Relaxed structures: RbTaSCl4

In RbTaSCl4, a fraction x of the Cl atoms was replaced by I. Every composition used one cell of 7 atoms with 4 of these sites, and the atoms and the lattice relaxed.

RbTaSCl4 (C2), relaxed in LDA (GPAW):
{"group": "C2", "cell": {"a": 10.932, "b": 4.942, "c": 6.802, "beta": 111.07}, "sites": [["Cl", "4c", 0.1504, 0.5025, 0.3327], ["Cl", "4c", 0.167, 0.5067, 0.8281], ["Rb", "2a", 0, 0.9916, 0], ["S", "2b", 0, 0.9862, 0.5], ["Ta", "2b", 0, 0.4258, 0.5]]}

RbTaSI2Cl2 (C2), relaxed in LDA (GPAW):
{"group": "C2", "cell": {"a": 12.621, "b": 4.807, "c": 7.113, "beta": 97.99}, "sites": [["Cl", "4c", 0.1163, 0.5001, 0.7862], ["I", "4c", 0.1707, 0.5084, 0.3071], ["Rb", "2a", 0, 0.9985, 0], ["S", "2b", 0, 0.9765, 0.5], ["Ta", "2b", 0, 0.43, 0.5]]}

RbTaSI2Cl2 (C2), relaxed in r2SCAN (our DFT code):
{"group": "C2", "cell": {"a": 13.579, "b": 5.063, "c": 7.413, "beta": 95.34}, "sites": [["Cl", "4c", 0.1056, 0.4988, 0.769], ["I", "4c", 0.1607, 0.5082, 0.3028], ["Rb", "2a", 0, 0.9969, 0], ["S", "2b", 0, 0.9915, 0.5], ["Ta", "2b", 0, 0.4195, 0.5]]}

RbTaSI3Cl (P1), relaxed in r2SCAN (our DFT code):
7
Lattice="5.976 3.711 -2.4806 5.9802 3.7256 2.4976 2.2303 -7.5685 -0.0179" pbc="T T T"
Ta 7.128 -0.133 -0.391
Rb 2.408 -7.392 -0.012
I 5.748 -2.496 0.032
Cl 9.17 -1.309 -0.006
I 4.728 1.233 0.011
I 8.487 2.257 0.028
S 7.123 -0.116 2.42

RbTaSI4 (C2), relaxed in PBEsol (our DFT code):
{"group": "C2", "cell": {"a": 13.93, "b": 4.798, "c": 7.997, "beta": 107.36}, "sites": [["I", "4c", 0.1455, 0.5039, 0.3338], ["I", "4c", 0.149, 0.5043, 0.8162], ["Rb", "2a", 0, 0.0034, 0], ["S", "2b", 0, 0.9729, 0.5], ["Ta", "2b", 0, 0.4292, 0.5]]}

RbTaSI4 (C2), relaxed in r2SCAN (our DFT code):
{"group": "C2", "cell": {"a": 14.42, "b": 4.918, "c": 8.168, "beta": 107.27}, "sites": [["I", "4c", 0.1403, 0.5038, 0.3339], ["I", "4c", 0.1447, 0.503, 0.8109], ["Rb", "2a", 0, 0.0026, 0], ["S", "2b", 0, 0.9822, 0.5], ["Ta", "2b", 0, 0.4234, 0.5]]}
